Relaxed structures: P212121 KAs(001) on Pnma YF3(010)

2 cells of KAs(001) on 3 of YF3(010), with [100] along [100]; the film is strained by −0.5% and −1.9% in the plane and +0.9% along its normal. The learned potential PET-MAD placed the film on the substrate, for up to three pairs of terminations. DFT then relaxed up to 6 Å on each side of the interface, with the rest of the substrate held and the rest of the film rigid, and the same atoms of each slab alone.

The interface (32 As, 108 F, 32 K and 36 Y atoms), relaxed in r2SCAN+rVV10:
208
Lattice="0 6.3697 0 -13.0189 0 0 0 0 57.6" pbc="T T F"
F -9.278 1.006 6.918
F -4.939 1.006 6.918
F -0.599 1.006 6.918
F -10.25 4.191 6.918
F -5.91 4.191 6.918
F -1.571 4.191 6.918
F -11.294 0.131 8.142
F -6.954 0.131 8.142
F -2.614 0.131 8.142
F -12.57 3.318 8.143
F -8.231 3.318 8.143
F -3.891 3.318 8.143
Y -10.507 2.375 8.187
Y -6.168 2.375 8.187
Y -1.828 2.375 8.187
Y -9.02 5.559 8.185
Y -4.68 5.559 8.185
Y -0.341 5.559 8.185
F -9.229 1.052 9.502
F -4.889 1.052 9.502
F -0.55 1.052 9.502
F -10.299 4.237 9.504
F -5.959 4.237 9.504
F -1.619 4.237 9.504
F -11.368 2.14 10.337
F -7.028 2.14 10.337
F -2.689 2.14 10.337
F -12.499 5.327 10.337
F -8.159 5.327 10.337
F -3.819 5.327 10.337
Y -12.746 0.836 11.629
Y -8.407 0.836 11.629
Y -4.067 0.836 11.629
F -9.048 3.051 11.638
F -4.709 3.051 11.638
F -0.369 3.051 11.638
Y -11.126 4.021 11.629
Y -6.786 4.021 11.629
Y -2.446 4.021 11.629
F -10.478 6.234 11.639
F -6.138 6.234 11.639
F -1.799 6.234 11.639
F -11.36 2.127 12.918
F -7.02 2.127 12.918
F -2.68 2.127 12.918
F -12.508 5.311 12.918
F -8.169 5.311 12.918
F -3.829 5.311 12.918
F -9.19 1.058 13.78
F -4.85 1.058 13.78
F -0.511 1.058 13.78
F -10.338 4.243 13.78
F -5.999 4.243 13.78
F -1.659 4.243 13.78
F -11.218 0.134 15.058
F -6.879 0.134 15.058
F -2.539 0.134 15.058
Y -10.578 2.351 15.058
Y -6.238 2.351 15.058
Y -1.898 2.351 15.058
F -12.65 3.319 15.058
F -8.31 3.319 15.058
F -3.97 3.319 15.058
Y -8.951 5.535 15.058
Y -4.611 5.535 15.058
Y -0.272 5.535 15.058
F -9.19 1.058 16.335
F -4.85 1.058 16.335
F -0.511 1.058 16.335
F -10.338 4.243 16.335
F -5.999 4.243 16.335
F -1.659 4.243 16.335
F -11.36 2.127 17.198
F -7.02 2.127 17.198
F -2.68 2.127 17.198
F -12.508 5.311 17.198
F -8.169 5.311 17.198
F -3.829 5.311 17.198
Y -12.747 0.834 18.475
Y -8.408 0.834 18.475
Y -4.068 0.834 18.475
F -9.049 3.051 18.475
F -4.709 3.051 18.475
F -0.369 3.051 18.475
Y -11.121 4.019 18.475
Y -6.781 4.019 18.475
Y -2.441 4.019 18.475
F -10.48 6.236 18.475
F -6.14 6.236 18.475
F -1.801 6.236 18.475
F -11.36 2.127 19.753
F -7.02 2.127 19.753
F -2.68 2.127 19.753
F -12.508 5.311 19.753
F -8.169 5.311 19.753
F -3.829 5.311 19.753
F -9.19 1.058 20.615
F -4.85 1.058 20.615
F -0.511 1.058 20.615
F -10.338 4.243 20.615
F -5.999 4.243 20.615
F -1.659 4.243 20.615
F -11.218 0.139 21.882
F -6.887 0.138 21.904
F -2.552 0.139 21.899
Y -10.566 2.36 21.894
Y -6.232 2.362 21.908
Y -1.889 2.361 21.862
F -12.636 3.332 21.875
F -8.31 3.315 21.887
F -3.967 3.321 21.88
Y -8.95 5.524 21.909
Y -4.634 5.528 21.893
Y -0.27 5.535 21.887
F -0.514 1.07 23.144
F -9.217 1.023 23.197
F -4.869 1.036 23.198
F -10.295 4.232 23.228
F -5.981 4.216 23.21
F -1.632 4.232 23.185
F -7.072 2.135 24.026
F -2.695 2.141 23.969
F -11.394 2.155 24.003
F -12.44 5.34 24.003
F -3.799 5.284 24.013
F -8.076 5.301 24.077
F -1.759 6.235 25.24
Y -8.365 0.791 25.295
Y -3.937 0.803 25.26
Y -12.758 0.856 25.253
Y -2.514 3.981 25.308
F -4.743 3.04 25.354
F -0.418 3.115 25.36
Y -11.217 4.005 25.406
F -10.368 6.168 25.449
F -9.1 3.078 25.475
Y -6.83 3.942 25.481
F -5.951 6.138 25.466
F -7.041 1.985 26.536
F -11.398 2.062 26.494
F -2.702 2.137 26.514
F -12.506 5.501 26.544
F -8.059 5.445 26.698
F -3.607 5.416 26.664
K -5.781 0.172 28.21
K -11.126 0.584 28.566
As -5.79 3.341 29.154
K -1.898 5.174 29.23
As -11.954 3.678 29.297
K -8.591 4.846 29.66
As -0.737 2.013 29.781
As -7.543 1.825 30.194
As -4.925 4.975 30.831
K -3.737 1.828 31.243
As -11.543 5.191 31.175
As -0.336 0.434 31.697
As -6.614 0.172 31.813
K -10.45 2.067 31.767
K -0.669 3.515 32.84
K -6.7 3.364 33.048
K -9.995 5.662 33.857
K -3.485 5.662 33.857
As -9.831 2.482 35.03
As -3.322 2.482 35.03
K -7.015 0.784 35.38
K -0.505 0.784 35.38
As -8.131 4.006 35.979
As -1.621 4.006 35.979
As -10.57 0.807 36.73
As -4.061 0.807 36.73
K -11.685 3.967 37.331
K -5.176 3.967 37.331
As -8.868 5.683 37.688
As -2.358 5.683 37.688
K -8.697 2.474 38.858
K -2.187 2.474 38.858
K -11.942 0.303 39.684
K -5.433 0.303 39.684
As -12.113 3.487 40.857
As -5.603 3.487 40.857
K -8.423 5.187 41.209
K -1.914 5.187 41.209
As -7.299 1.96 41.809
As -0.789 1.96 41.809
As -11.364 5.157 42.569
As -4.854 5.157 42.569
K -10.262 2.006 43.164
K -3.753 2.006 43.164
As -6.558 0.288 43.516
As -0.049 0.288 43.516
K -6.752 3.49 44.688
K -0.243 3.49 44.688
K -10.046 5.704 45.552
K -3.537 5.704 45.552
As -9.864 2.498 46.717
As -3.355 2.498 46.717
K -7.007 0.837 47.051
K -0.498 0.837 47.051
As -8.125 4.045 47.577
As -1.615 4.045 47.577
As -10.569 0.895 48.485
As -4.059 0.895 48.485
K -11.68 4.2 48.963
K -5.17 4.2 48.963
As -8.831 5.646 49.312
As -2.322 5.646 49.312
K -8.486 2.393 50.392
K -1.976 2.393 50.392

The strained slab of P212121 KAs(001) alone (32 As and 32 K atoms), relaxed in r2SCAN+rVV10:
64
Lattice="0 6.3697 0 -13.0189 0 0 0 0 35.84" pbc="T T F"
K -11.794 0.426 6.83
K -5.249 0.449 6.836
As -12.149 3.529 7.866
As -5.626 3.549 7.868
K -8.477 5.013 8.237
K -1.977 4.995 8.257
As -7.376 1.943 8.682
As -0.876 1.925 8.699
As -11.436 5.14 9.606
As -4.933 5.158 9.615
K -10.312 1.977 10.158
K -3.813 1.99 10.174
As -6.687 0.33 10.463
As -0.166 0.312 10.47
K -6.855 3.483 11.636
K -0.326 3.468 11.646
K -10.014 5.681 12.502
K -3.505 5.681 12.502
As -9.851 2.501 13.675
As -3.341 2.501 13.675
K -7.034 0.803 14.025
K -0.525 0.803 14.025
As -8.15 4.025 14.624
As -1.641 4.025 14.624
As -10.59 0.825 15.375
As -4.08 0.825 15.375
K -11.705 3.986 15.976
K -5.195 3.986 15.976
As -8.887 5.701 16.332
As -2.378 5.701 16.332
K -8.716 2.493 17.503
K -2.207 2.493 17.503
K -11.962 0.321 18.329
K -5.452 0.321 18.329
As -12.132 3.505 19.502
As -5.623 3.505 19.502
K -8.443 5.205 19.854
K -1.933 5.205 19.854
As -7.318 1.978 20.454
As -0.809 1.978 20.454
As -11.383 5.175 21.214
As -4.874 5.175 21.214
K -10.282 2.025 21.809
K -3.772 2.025 21.809
As -6.577 0.306 22.161
As -0.068 0.306 22.161
K -6.771 3.508 23.333
K -0.262 3.508 23.333
K -10.066 5.722 24.197
K -3.556 5.722 24.197
As -9.883 2.517 25.362
As -3.374 2.517 25.362
K -7.027 0.855 25.696
K -0.517 0.855 25.696
As -8.144 4.063 26.222
As -1.635 4.063 26.222
As -10.588 0.913 27.13
As -4.079 0.913 27.13
K -11.699 4.219 27.608
K -5.19 4.219 27.608
As -8.851 5.664 27.957
As -2.341 5.664 27.957
K -8.505 2.412 29.037
K -1.996 2.412 29.037
